Relaxed structures from a DFT study of these cases:
- an As dangling bond (backed by two Ga) near the interface of Al2O3 on As-terminated GaAs(001)
- an As dangling bond (backed by two Ga) with added Cl near the interface of Al2O3 on As-terminated GaAs(001)

They can include metastable forms and reference structures, such as a clean host or a free molecule. Learned potentials proposed many of the starting structures, and made any amorphous part.

A periodic cell (Al56As56ClGa48H3O78, charge +1, net moment 1 μB), relaxed in r2SCAN:
242
Lattice="11.3358 0 0 0 11.3358 0 -0.0883 -0.3394 31.3893" pbc="T T T"
As 10.07 3.94 0.195
As 3.606 3.541 0.272
As 1.121 6.533 0.283
As 7.501 7.316 0.346
As 0.853 0.397 0.385
H 11.327 5.341 0.408
As 10.304 10.019 0.567
As 4.82 10.147 0.74
As 6.524 0.574 0.935
Ga 8.475 5.383 1.563
Ga 11.248 2.467 1.73
Ga 2.689 5.272 1.713
Ga 5.325 2.663 1.762
Ga 0.009 8.053 1.822
Ga 5.85 8.184 1.901
Ga 2.729 11.013 1.908
Ga 8.537 10.918 2.087
As 7.023 3.945 3.03
As 4.198 6.746 3.072
As 1.33 3.863 3.215
As 9.827 6.709 3.192
As 4.094 1.159 3.309
As 9.883 1.161 3.298
As 1.408 9.477 3.262
As 7.108 9.534 3.471
Ga 5.61 5.339 4.524
Ga 8.383 2.575 4.615
Ga 11.247 5.29 4.609
Ga 2.833 8.075 4.646
Ga 11.309 10.974 4.644
Ga 2.706 2.538 4.735
Ga 5.578 11.035 4.687
Ga 8.509 8.068 4.77
As 7.022 1.115 6.047
As 4.205 3.959 6.03
As 1.364 6.69 6.026
As 1.334 1.058 6.096
As 9.821 3.926 6.057
As 6.99 6.686 6.067
As 4.179 9.564 6.054
As 9.904 9.571 6.081
Ga 5.593 2.52 7.453
Ga 11.232 2.481 7.479
Ga 2.772 5.324 7.489
Ga 8.412 5.306 7.501
Ga -0.022 8.134 7.462
Ga 5.598 8.154 7.471
Ga 2.768 10.977 7.495
Ga 8.443 10.998 7.469
As 4.195 1.09 8.864
As 9.838 1.072 8.907
As 1.334 3.895 8.88
As 6.998 3.892 8.896
As 9.854 6.745 8.857
As 4.174 6.759 8.896
As 1.357 9.546 8.887
As 7.015 9.574 8.876
Ga 2.773 2.49 10.296
Ga 8.406 2.484 10.32
Ga 5.591 5.327 10.29
Ga 11.239 5.321 10.292
Ga 8.431 8.138 10.288
Ga 2.755 8.16 10.334
Ga 5.607 11.017 10.296
Ga 11.267 10.956 10.292
As 1.372 1.033 11.671
As 7.021 1.07 11.748
As 4.179 3.939 11.707
As 9.775 3.955 11.714
As 1.331 6.71 11.716
As 7.03 6.698 11.709
As 4.171 9.616 11.703
As 9.823 9.554 11.701
Ga 11.238 2.477 12.963
Ga 5.599 8.155 13.027
Ga 5.622 2.557 13.12
Ga 11.202 8.096 13.097
Ga 2.749 5.318 13.165
Ga 2.801 11.035 13.189
Ga 8.44 10.961 13.165
Ga 8.356 5.3 13.272
As 9.888 1.129 14.446
As 1.298 3.786 14.416
As 4.218 6.82 14.508
As 1.28 9.531 14.459
As 6.952 9.506 14.509
As 4.24 1.204 14.556
As 9.825 6.743 14.638
As 6.939 3.857 14.744
Ga 0.033 11.103 15.841
Ga 11.152 5.064 15.866
Ga 2.754 8.234 15.897
Ga 5.692 11.077 15.916
Ga 2.72 2.543 16.026
Ga 8.36 8.176 16.031
Ga 8.509 2.378 16.074
Ga 5.36 5.3 16.076
As 1.753 6.202 16.952
As 9.456 10.142 17.114
As 3.679 10.204 17.148
As 7.561 0.449 17.449
As 1.784 0.613 17.385
As 10.111 3.567 17.458
As 3.477 4.463 17.472
As 7.017 6.641 17.511
Cl 5.021 2.051 18.052
H 1.217 6.499 18.334
Al 8.721 5.19 18.578
Al 10.04 9.887 19.435
Al 4.298 10.264 19.502
O 9.782 6.111 19.651
Al 6.419 7.392 19.732
O 10.916 8.366 19.874
O 5.094 8.719 19.992
O 8.255 4.326 20.149
O 5.411 0.195 20.175
O 2.743 1.994 20.248
O 2.257 7.489 20.204
O 8.448 10.129 20.171
O 2.611 10.318 20.156
Al 4.529 1.847 20.317
Al 7.28 0.093 20.382
Al 1.516 0.588 20.401
Al 1.225 9.085 20.356
O 0.088 10.669 20.389
O 5.556 3.34 20.503
O 5.162 6.268 20.468
O 8.256 1.593 20.58
O 0.276 1.967 20.606
O 0.399 4.63 20.596
Al 3.963 7.552 20.685
Al 7.288 3.092 20.848
O 2.885 4.693 20.826
Al 1.59 5.907 20.773
O 7.787 7.739 20.783
Al 1.58 3.263 20.919
Al 9.936 4.753 20.901
Al 9.634 7.421 20.87
Al 4.631 4.72 21.169
Al 10.006 1.662 21.287
Al 7.924 9.205 21.893
O 9.73 3.27 22.074
O 9.783 6.061 22.136
O 9.668 8.877 22.138
O 1.093 9.052 22.132
O 4.464 1.721 22.226
O 7.266 10.882 22.178
O 1.812 0.61 22.265
O 3.792 7.729 22.421
Al 10.976 10.121 22.374
O 10.172 0.396 22.495
O 1.361 6.374 22.493
O 7.058 2.927 22.625
Al 3.488 0.428 22.938
O 1.519 3.442 22.872
O 4.877 4.557 22.882
Al 2.103 7.923 22.996
O 4.172 10.246 22.984
O 6.716 8.488 23.168
Al 4.973 8.807 23.256
Al 5.45 2.634 23.386
Al 8.613 3.06 23.433
Al 1.405 1.793 23.543
Al 1.358 5.056 23.671
Al 7.546 0.226 23.786
Al 9.575 5.942 23.855
O 11.245 10.322 24.176
O 8.684 1.546 24.254
O 6.033 0.932 24.358
O 8.549 4.519 24.373
Al 10.092 0.4 24.51
O 2.819 1.147 24.458
O 8.794 7.38 24.46
O 0.023 1.788 24.588
Al 4.634 5.054 24.6
O 11.137 5.368 24.614
O 2.789 5.598 24.587
O 8.7 10.407 24.581
O 2.09 8.47 24.662
Al 6.762 7.654 24.822
O 4.989 3.311 24.939
O 4.955 8.225 24.93
O 6.318 5.925 25.042
Al 9.15 8.876 25.344
Al 0.815 9.51 25.385
Al 7.542 4.887 25.828
Al 3.52 8.993 25.79
Al 5.641 0.359 25.983
O 4.283 10.582 25.966
Al 2.895 0.537 26.14
O 7.604 8.495 26.273
O 10.765 8.742 26.289
Al 0.034 1.979 26.354
Al 10.854 5.122 26.416
Al 2.754 6.029 26.362
O 1.934 10.354 26.38
O 10.347 0.525 26.5
O 4.167 5.025 26.499
O 9.032 5.6 26.63
Al 4.765 3.371 26.706
O 4.495 1.51 26.838
O 1.747 1.858 26.815
O 7.018 0.054 26.922
O 10.674 3.47 26.947
O 6.6 3.827 26.961
O 1.147 5.627 26.951
O 3.19 7.677 26.962
Al 7.747 8.377 27.997
Al 11.149 8.686 28.098
Al 10.36 0.328 28.264
O 3.776 3.135 28.43
Al 8.869 5.622 28.405
O 7.467 6.713 28.527
Al 6.969 0.119 28.634
Al 1.791 2.365 28.555
O 9.443 8.601 28.619
Al 4.475 1.379 28.734
Al 6.852 3.551 28.722
O 10.577 5.493 28.711
O 1.064 7.616 28.687
O 0.217 10.346 28.667
O 11.216 1.786 28.751
Al 2.984 7.703 28.753
Al 10.599 3.545 28.946
O 8.545 3.962 28.907
Al 1.072 5.739 28.879
O 5.171 -0.255 28.995
O 6.27 1.916 29
O 8.832 0.033 29.118
O 2.691 0.884 29.086
O 1.107 3.897 29.113
O 2.932 5.896 29.083
O 7.151 9.527 29.224
O 4.871 7.784 29.289
O 5.696 4.836 29.398
O 2.959 9.423 29.376
Al 1.772 10.745 29.549
Al 3.928 4.481 29.626
Al 6.121 6.552 29.746
Al 4.769 9.539 29.736
Al 8.839 9.741 29.938
H 6.817 0.392 30.867

A periodic cell (Al56As56ClGa48H3O78, charge +2), relaxed in r2SCAN:
242
Lattice="11.3358 0 0 0 11.3358 0 -0.0883 -0.3394 31.3893" pbc="T T T"
As 10.135 4.012 0.234
As 3.597 3.543 0.285
As 1.121 6.532 0.326
As 0.853 0.394 0.389
H 11.291 5.252 0.446
As 7.496 7.318 0.353
As 10.301 10.02 0.573
As 4.819 10.148 0.74
As 6.521 0.576 0.938
Ga 8.465 5.402 1.584
Ga 11.269 2.458 1.737
Ga 2.697 5.268 1.734
Ga 5.32 2.66 1.764
Ga 0.004 8.064 1.84
Ga 5.848 8.191 1.902
Ga 2.733 11.015 1.911
Ga 8.534 10.921 2.09
As 7.022 3.942 3.038
As 4.199 6.756 3.086
As 1.331 3.862 3.24
As 9.825 6.713 3.217
As 4.095 1.159 3.318
As 9.88 1.168 3.304
As 1.414 9.483 3.277
As 7.106 9.537 3.478
Ga 5.612 5.339 4.531
Ga 8.383 2.582 4.624
Ga 11.246 5.292 4.627
Ga 11.309 10.981 4.649
Ga 2.713 2.536 4.75
Ga 2.832 8.074 4.66
Ga 5.578 11.038 4.694
Ga 8.507 8.08 4.785
As 4.209 3.963 6.039
As 1.363 6.695 6.039
As 1.333 1.061 6.105
As 7.022 1.119 6.053
As 9.818 3.927 6.069
As 6.986 6.69 6.073
As 4.177 9.568 6.062
As 9.904 9.582 6.09
Ga 5.595 2.523 7.46
Ga 11.231 2.483 7.487
Ga 2.773 5.325 7.497
Ga 8.409 5.31 7.509
Ga 11.313 8.139 7.47
Ga 5.596 8.156 7.48
Ga 2.766 10.979 7.502
Ga 8.442 11.005 7.476
As 4.193 1.094 8.865
As 9.835 1.078 8.911
As 1.333 3.899 8.882
As 6.996 3.898 8.899
As 4.17 6.764 8.899
As 9.848 6.753 8.859
As 1.353 9.554 8.892
As 7.011 9.582 8.876
Ga 2.772 2.494 10.298
Ga 8.406 2.489 10.324
Ga 5.589 5.331 10.294
Ga 11.238 5.323 10.294
Ga 8.427 8.144 10.29
Ga 2.753 8.165 10.338
Ga 5.604 11.021 10.298
Ga 11.263 10.962 10.297
As 1.37 1.039 11.668
As 7.015 1.077 11.744
As 4.175 3.944 11.704
As 9.77 3.962 11.713
As 1.326 6.718 11.712
As 7.025 6.707 11.705
As 4.168 9.623 11.7
As 9.817 9.562 11.698
Ga 11.239 2.482 12.961
Ga 5.595 8.161 13.024
Ga 5.621 2.563 13.118
Ga 11.196 8.102 13.095
Ga 2.748 5.325 13.162
Ga 2.797 11.04 13.188
Ga 8.433 10.966 13.162
Ga 8.351 5.308 13.271
As 9.884 1.133 14.436
As 1.297 3.795 14.409
As 4.236 1.211 14.549
As 4.215 6.828 14.501
As 1.276 9.536 14.451
As 6.948 9.512 14.504
As 9.818 6.751 14.631
As 6.933 3.865 14.737
Ga 0.03 11.108 15.834
Ga 11.151 5.074 15.858
Ga 2.752 8.242 15.891
Ga 5.689 11.086 15.91
Ga 2.718 2.548 16.024
Ga 8.357 8.185 16.03
Ga 8.505 2.383 16.064
Ga 5.359 5.309 16.075
As 1.75 6.212 16.941
As 3.679 10.211 17.139
As 9.455 10.151 17.108
As 7.556 0.463 17.436
As 1.779 0.618 17.373
As 10.112 3.57 17.441
As 3.475 4.47 17.463
As 7.017 6.645 17.503
Cl 5.008 2.048 18.043
H 1.209 6.513 18.319
Al 8.72 5.188 18.571
Al 10.034 9.888 19.433
Al 4.295 10.263 19.498
O 9.781 6.108 19.641
Al 6.414 7.392 19.728
O 10.91 8.365 19.864
O 5.089 8.716 19.984
O 8.257 4.318 20.136
O 2.606 10.316 20.145
O 5.411 0.194 20.17
O 2.74 1.987 20.243
O 2.253 7.485 20.195
O 8.439 10.127 20.162
Al 4.526 1.844 20.316
Al 1.22 9.08 20.349
Al 7.274 0.089 20.396
Al 1.514 0.583 20.406
O 0.084 10.667 20.386
O 5.555 3.337 20.497
O 5.159 6.265 20.461
O 8.252 1.587 20.578
O 0.274 1.962 20.603
O 0.397 4.626 20.588
Al 3.959 7.549 20.68
Al 7.288 3.089 20.843
O 2.884 4.688 20.817
Al 1.589 5.903 20.766
O 7.783 7.734 20.776
Al 1.578 3.259 20.912
Al 9.935 4.748 20.893
Al 9.631 7.418 20.861
Al 4.629 4.716 21.163
Al 10.004 1.657 21.285
Al 7.92 9.196 21.892
O 9.727 3.267 22.069
O 9.779 6.058 22.126
O 9.664 8.872 22.131
O 1.091 9.048 22.126
O 4.464 1.717 22.223
O 7.263 10.874 22.181
O 1.814 0.602 22.264
O 3.79 7.725 22.416
Al 10.973 10.114 22.371
O 10.171 0.39 22.494
O 1.36 6.371 22.485
O 7.056 2.927 22.621
Al 3.491 0.424 22.938
O 1.519 3.435 22.864
O 4.874 4.551 22.878
Al 2.1 7.92 22.991
O 4.172 10.241 22.985
O 6.714 8.479 23.168
Al 4.971 8.8 23.254
Al 5.448 2.635 23.38
Al 8.611 3.056 23.429
Al 1.406 1.788 23.538
Al 1.36 5.049 23.656
Al 7.544 0.221 23.788
Al 9.571 5.939 23.842
O 11.242 10.313 24.175
O 8.682 1.542 24.251
O 6.03 0.927 24.356
O 8.551 4.515 24.372
Al 10.09 0.395 24.502
O 2.819 1.143 24.457
O 8.796 7.374 24.46
O 0.023 1.783 24.583
Al 4.635 5.051 24.595
O 11.137 5.36 24.598
O 2.788 5.591 24.579
O 8.698 10.402 24.582
O 2.088 8.462 24.661
Al 6.76 7.649 24.822
O 4.997 3.311 24.938
O 4.952 8.219 24.931
O 6.316 5.92 25.044
Al 9.151 8.871 25.343
Al 0.813 9.503 25.383
Al 7.543 4.883 25.825
Al 3.519 8.987 25.788
Al 5.639 0.355 25.98
O 4.281 10.578 25.969
Al 2.892 0.529 26.136
Al 0.036 1.972 26.344
Al 2.748 6.028 26.346
O 7.606 8.486 26.275
O 10.766 8.736 26.292
Al 10.851 5.112 26.387
O 1.932 10.346 26.382
O 10.348 0.524 26.503
O 4.156 5.018 26.501
O 9.038 5.588 26.635
Al 4.766 3.369 26.702
O 4.495 1.509 26.838
O 1.744 1.848 26.819
O 7.016 0.048 26.92
O 10.683 3.467 26.945
O 1.138 5.628 26.944
O 6.601 3.829 26.967
O 3.184 7.669 26.964
Al 7.75 8.366 27.998
Al 11.15 8.681 28.097
Al 10.359 0.327 28.264
O 3.77 3.127 28.438
Al 8.873 5.609 28.409
O 7.473 6.702 28.536
Al 6.969 0.112 28.63
Al 1.799 2.361 28.553
O 9.445 8.595 28.624
Al 4.477 1.371 28.729
Al 6.855 3.543 28.723
O 10.576 5.483 28.74
O 1.06 7.607 28.7
O 0.215 10.342 28.672
O 11.209 1.785 28.767
Al 2.983 7.696 28.754
Al 10.605 3.541 28.925
O 8.553 3.945 28.919
Al 1.069 5.73 28.856
O 5.173 -0.261 28.997
O 6.27 1.91 29.003
O 8.831 0.03 29.122
O 2.692 0.88 29.093
O 1.109 3.893 29.111
O 2.922 5.893 29.108
O 7.151 9.518 29.227
O 4.872 7.775 29.292
O 5.695 4.827 29.408
O 2.96 9.415 29.381
Al 1.774 10.739 29.542
Al 3.926 4.476 29.629
Al 6.122 6.543 29.745
Al 4.772 9.531 29.732
Al 8.841 9.737 29.933
H 6.81 0.399 30.871

A periodic cell (Al56As56ClGa48H3O78), relaxed in HSE06:
242
Lattice="11.3358 0 0 0 11.3358 0 -0.0883 -0.3394 31.3893" pbc="T T T"
As 9.63 3.469 0.022
As 3.625 3.532 0.261
As 1.107 6.518 0.253
As 7.55 7.329 0.307
As 0.865 0.404 0.372
H 0.04 5.465 0.508
As 10.334 10.042 0.551
As 4.856 10.164 0.736
As 6.553 0.59 0.915
Ga 8.577 5.288 1.376
Ga 11.162 2.536 1.614
Ga 5.374 2.688 1.746
Ga 2.703 5.284 1.681
Ga 0.032 8.071 1.792
Ga 5.892 8.178 1.867
Ga 2.748 11.025 1.881
Ga 8.569 10.95 2.07
As 7.068 3.984 2.991
As 4.225 6.751 3.041
As 1.312 3.863 3.145
As 9.829 6.688 3.107
As 1.425 9.492 3.241
As 4.116 1.175 3.274
As 9.931 1.175 3.282
As 7.132 9.547 3.439
Ga 5.636 5.335 4.488
Ga 11.257 5.305 4.549
Ga 8.398 2.58 4.567
Ga 2.853 8.081 4.612
Ga 11.322 10.982 4.625
Ga 2.697 2.551 4.677
Ga 8.534 8.051 4.708
Ga 5.592 11.044 4.651
As 7.037 1.125 6.018
As 9.836 3.937 6.022
As 4.206 3.964 5.992
As 1.375 6.695 5.994
As 7.007 6.694 6.039
As 4.196 9.573 6.03
As 9.914 9.561 6.05
As 1.352 1.069 6.075
Ga 5.6 2.528 7.417
Ga 11.243 2.495 7.446
Ga -0.006 8.137 7.432
Ga 5.617 8.163 7.442
Ga 8.455 11 7.432
Ga 2.784 5.331 7.456
Ga 8.43 5.313 7.469
Ga 2.785 10.988 7.47
As 4.21 1.1 8.849
As 9.87 6.752 8.841
As 9.85 1.079 8.881
As 1.346 3.905 8.862
As 7.008 3.9 8.872
As 4.187 6.768 8.874
As 1.37 9.556 8.868
As 7.03 9.584 8.859
Ga 2.785 2.501 10.278
Ga 8.417 2.492 10.298
Ga 5.604 5.337 10.27
Ga 11.254 5.329 10.276
Ga 8.448 8.148 10.268
Ga 2.769 8.17 10.315
Ga 5.622 11.027 10.28
Ga 11.279 10.967 10.271
As 1.384 1.042 11.662
As 7.034 1.079 11.741
As 4.191 3.951 11.698
As 9.786 3.963 11.704
As 1.344 6.721 11.709
As 7.046 6.709 11.698
As 4.183 9.627 11.695
As 9.834 9.568 11.693
Ga 11.249 2.486 12.957
Ga 5.617 8.168 13.016
Ga 5.635 2.568 13.112
Ga 11.213 8.109 13.089
Ga 2.763 5.33 13.16
Ga 2.811 11.045 13.182
Ga 8.452 10.973 13.164
Ga 8.37 5.312 13.263
As 1.309 3.799 14.417
As 9.9 1.14 14.454
As 4.238 6.833 14.504
As 1.289 9.544 14.46
As 6.962 9.519 14.517
As 4.25 1.215 14.556
As 9.832 6.761 14.64
As 6.954 3.87 14.74
Ga 11.162 5.082 15.867
Ga 2.77 8.246 15.89
Ga 0.042 11.113 15.85
Ga 5.699 11.095 15.923
Ga 2.73 2.553 16.024
Ga 8.368 8.191 16.044
Ga 8.519 2.397 16.078
Ga 5.379 5.312 16.073
As 1.785 6.206 16.939
As 9.45 10.169 17.129
As 3.674 10.229 17.152
As 1.802 0.619 17.39
As 7.566 0.47 17.457
As 10.125 3.584 17.465
As 3.495 4.473 17.463
As 7.032 6.644 17.528
Cl 5.002 2.044 18.073
H 1.27 6.526 18.321
Al 8.733 5.193 18.601
Al 10.025 9.89 19.456
Al 4.285 10.267 19.512
O 9.781 6.112 19.686
Al 6.405 7.393 19.747
O 10.898 8.371 19.887
O 5.072 8.712 19.988
O 5.407 0.193 20.187
O 8.262 4.321 20.162
O 2.237 7.478 20.229
O 8.429 10.129 20.178
O 2.595 10.311 20.162
Al 4.523 1.848 20.335
O 2.735 1.992 20.269
Al 7.273 0.097 20.405
Al 1.509 0.587 20.426
Al 1.206 9.084 20.375
O 0.081 10.669 20.401
O 5.557 3.341 20.517
O 5.146 6.27 20.482
O 8.252 1.593 20.596
O 0.269 1.966 20.625
O 0.395 4.628 20.627
Al 3.947 7.554 20.697
O 2.881 4.685 20.848
Al 1.588 5.897 20.816
O 7.773 7.742 20.797
Al 7.291 3.093 20.866
Al 9.931 4.758 20.933
Al 9.621 7.423 20.898
Al 1.572 3.257 20.955
Al 4.627 4.718 21.188
Al 10.001 1.664 21.31
Al 7.912 9.207 21.908
O 9.719 3.27 22.09
O 9.655 8.882 22.142
O 1.075 9.046 22.146
O 4.463 1.727 22.236
O 9.774 6.063 22.168
O 7.267 10.885 22.192
O 1.81 0.616 22.28
O 3.781 7.74 22.43
Al 10.962 10.121 22.392
O 10.169 0.395 22.506
O 1.356 6.37 22.524
O 7.055 2.928 22.638
Al 3.487 0.435 22.95
O 1.507 3.442 22.899
O 4.879 4.559 22.895
Al 2.094 7.923 23.009
O 4.173 10.255 22.963
O 6.702 8.496 23.175
Al 4.962 8.818 23.269
Al 5.448 2.637 23.398
Al 8.607 3.062 23.452
Al 1.399 1.79 23.569
Al 1.344 5.055 23.712
Al 7.553 0.23 23.799
Al 9.571 5.939 23.895
O 11.239 10.319 24.186
O 8.687 1.547 24.261
O 6.038 0.935 24.361
O 8.532 4.52 24.384
Al 10.094 0.402 24.541
O 2.82 1.147 24.462
O 8.789 7.392 24.461
O 0.023 1.779 24.614
Al 4.629 5.053 24.617
O 11.129 5.366 24.65
O 2.785 5.597 24.604
O 8.701 10.411 24.587
O 2.083 8.479 24.666
Al 6.756 7.662 24.83
O 4.974 3.309 24.942
O 4.949 8.24 24.937
O 6.314 5.935 25.047
Al 9.148 8.88 25.351
Al 0.81 9.514 25.396
Al 7.532 4.896 25.845
Al 3.507 9.007 25.799
Al 5.634 0.368 25.987
O 4.281 10.592 25.954
Al 2.897 0.544 26.147
O 7.601 8.509 26.269
O 10.762 8.747 26.293
Al 0.028 1.976 26.392
Al 2.757 6.027 26.384
O 1.948 10.349 26.373
O 10.348 0.511 26.504
O 4.173 5.029 26.493
Al 10.85 5.112 26.479
O 9.025 5.616 26.618
Al 4.761 3.373 26.714
O 4.488 1.511 26.833
O 1.754 1.86 26.809
O 7.01 0.059 26.918
O 10.658 3.458 26.961
O 6.58 3.83 26.956
O 1.158 5.614 26.964
O 3.189 7.682 26.96
Al 7.744 8.39 27.994
Al 11.145 8.682 28.106
Al 10.364 0.316 28.269
O 3.783 3.142 28.416
Al 8.861 5.64 28.394
O 7.453 6.729 28.498
Al 6.967 0.127 28.63
Al 1.778 2.359 28.552
O 9.438 8.598 28.617
Al 4.474 1.386 28.732
O 11.25 1.767 28.714
Al 6.829 3.567 28.727
O 10.578 5.494 28.673
O 1.065 7.617 28.681
O 0.222 10.337 28.661
Al 2.982 7.709 28.752
O 8.494 4.015 28.877
Al 1.073 5.736 28.895
O 5.17 -0.249 28.989
O 6.257 1.923 28.982
O 8.833 0.017 29.099
O 2.695 0.888 29.076
Al 10.595 3.53 29.057
O 1.109 3.89 29.134
O 2.935 5.9 29.067
O 7.147 9.536 29.213
O 4.862 7.794 29.287
O 5.68 4.857 29.394
O 2.958 9.427 29.374
Al 3.923 4.485 29.62
Al 1.773 10.75 29.552
Al 6.125 6.569 29.736
Al 4.767 9.547 29.736
Al 8.831 9.736 29.942
H 6.839 0.423 30.849
